Relaxed structures from a DFT study of gaseous InMeF; name: fluoro(methyl)indium

They can include metastable forms and fragments. An ion may have rearranged or come apart. Learned potentials proposed many of the starting structures.

The neutral form of InMeF (1 C, 1 F, 3 H and 1 In atoms, doublet), relaxed in ωB97X-D3(BJ):
6
pbc="F F F"
In -1.116 -1.073 -0.076
C 0.133 0.721 0.168
H 0.167 1.226 -0.798
H -0.288 1.375 0.929
H 1.123 0.362 0.45
F -0.019 -2.612 -0.673

The cation of InMeF (1 C, 1 F, 3 H and 1 In atoms, charge +1, singlet), relaxed in ωB97X-D3(BJ):
6
pbc="F F F"
In -0.261 -1.178 -0.265
C 0.177 0.803 0.179
H 0.102 1.369 -0.749
H -0.554 1.14 0.914
H 1.189 0.826 0.582
F -0.653 -2.959 -0.662

The anion of InMeF (1 C, 1 F, 3 H and 1 In atoms, charge -1, singlet), relaxed in ωB97X-D3(BJ):
6
pbc="F F F"
In -1.258 -1.172 0.211
C 0.115 0.646 0.199
H 0.315 0.947 -0.838
H -0.303 1.506 0.74
H 1.078 0.379 0.656
F 0.053 -2.306 -0.967
